Relaxed structures: Fm-3m K2PtCl6(100) on P4/mmm K2PdCl4(001)

1 cell of K2PtCl6(100) on 1 of K2PdCl4(001), with [01-1] along [100]; the film is strained by +2.5% and +2.5% in the plane and −2.2% along its normal. The learned potential PET-MAD placed the film on the substrate, for up to three pairs of terminations. DFT then relaxed up to 6 Å on each side of the interface, with the rest of the substrate held and the rest of the film rigid, and the same atoms of each slab alone.

The interface (44 Cl, 18 K, 5 Pd and 4 Pt atoms), relaxed in r2SCAN+rVV10:
71
Lattice="7.0043 0 0 0 7.0043 0 0 0 51.84" pbc="T T F"
K 0.012 3.504 6.534
Cl 1.639 1.634 8.238
Cl 5.358 1.631 8.217
Cl 1.641 5.364 8.245
Cl 5.36 5.363 8.232
Pd 7.002 7.001 8.274
K 3.504 0.002 10.198
K 7.001 3.503 10.305
Pd 0 0 12.271
Cl 1.637 1.637 12.271
Cl 5.367 1.637 12.271
Cl 1.637 5.367 12.271
Cl 5.367 5.367 12.271
K 3.502 0 14.276
K 0 3.502 14.276
Pd 0 0 16.282
Cl 1.637 1.637 16.282
Cl 5.367 1.637 16.282
Cl 1.637 5.367 16.282
Cl 5.367 5.367 16.282
K 3.502 0 18.288
K 0 3.502 18.288
Pd 0 0 20.293
Cl 1.637 1.637 20.293
Cl 5.367 1.637 20.293
Cl 1.637 5.367 20.293
Cl 5.367 5.367 20.293
K 3.505 0.007 22.302
K 0.003 3.508 22.302
Pd 0.006 0.013 24.24
Cl 1.636 1.643 24.297
Cl 5.38 1.643 24.296
Cl 1.635 5.387 24.293
Cl 5.381 5.387 24.292
K 3.511 0.02 26.396
K 0.011 3.52 26.396
Cl 3.51 3.521 26.431
Cl 1.864 1.883 28.742
Cl 5.168 1.879 28.733
Pt 3.518 3.533 28.734
Cl 1.867 5.187 28.727
Cl 5.172 5.183 28.718
Cl 0.017 0.028 31.132
K 3.52 0.031 31.108
K 0.017 3.538 31.109
Cl 3.525 3.545 31.07
Pt 0.018 0.035 33.46
Cl 1.716 1.64 33.453
Cl 5.415 1.73 33.456
Cl 1.622 5.341 33.465
Cl 5.324 5.433 33.463
Cl 0.016 0.04 35.785
K 3.518 0.034 35.824
K 0.016 3.535 35.819
Cl 3.518 3.532 35.86
Cl 5.124 1.839 38.19
Cl 1.822 1.93 38.188
Pt 3.52 3.537 38.185
Cl 5.219 5.143 38.179
Cl 1.912 5.232 38.182
K 3.519 0.027 40.492
Cl 3.517 3.542 40.517
Cl 0.027 0.021 40.621
K 0.017 3.532 40.603
Pt 0.021 0.031 42.946
Cl 1.678 1.678 42.905
Cl 5.38 1.69 42.901
Cl 1.665 5.374 42.926
Cl 5.367 5.39 42.913
K 3.528 0.043 44.793
Cl 0.017 0.044 45.297

The strained slab of Fm-3m K2PtCl6(100) alone (24 Cl, 8 K and 4 Pt atoms), relaxed in r2SCAN+rVV10:
36
Lattice="7.0043 0 0 0 7.0043 0 0 0 32" pbc="T T F"
Cl 3.515 3.544 6.542
K 0.032 3.546 7.043
Cl 1.874 1.899 8.93
Cl 5.178 1.898 8.915
Pt 3.526 3.546 8.882
Cl 1.874 5.195 8.926
Cl 5.179 5.194 8.912
K 3.529 0.045 11.215
Cl 3.536 3.549 11.208
Cl 0.021 0.04 11.312
K 0.025 3.548 11.324
Pt 0.023 0.046 13.638
Cl 1.722 1.651 13.632
Cl 5.42 1.741 13.635
Cl 1.627 5.352 13.643
Cl 5.33 5.444 13.641
K 3.523 0.045 16.002
Cl 0.021 0.051 15.963
K 0.021 3.546 15.998
Cl 3.523 3.543 16.038
Cl 5.129 1.85 18.369
Cl 1.827 1.942 18.367
Pt 3.525 3.548 18.364
Cl 1.917 5.243 18.36
Cl 5.224 5.154 18.358
K 3.524 0.038 20.671
Cl 3.522 3.553 20.695
Cl 0.033 0.032 20.799
K 0.022 3.543 20.781
Pt 0.026 0.042 23.124
Cl 1.683 1.689 23.083
Cl 5.386 1.702 23.079
Cl 1.67 5.385 23.105
Cl 5.372 5.401 23.091
K 3.533 0.054 24.972
Cl 0.022 0.055 25.476
